Relaxed crystal structures

FeCo2 (Immm), relaxed in revTPSS:
{"group": "Immm", "cell": {"a": 2.477, "b": 7.447, "c": 3.495}, "sites": [["Fe", "2a", 0, 0, 0], ["Co", "4g", 0, 0.3312, 0]]}
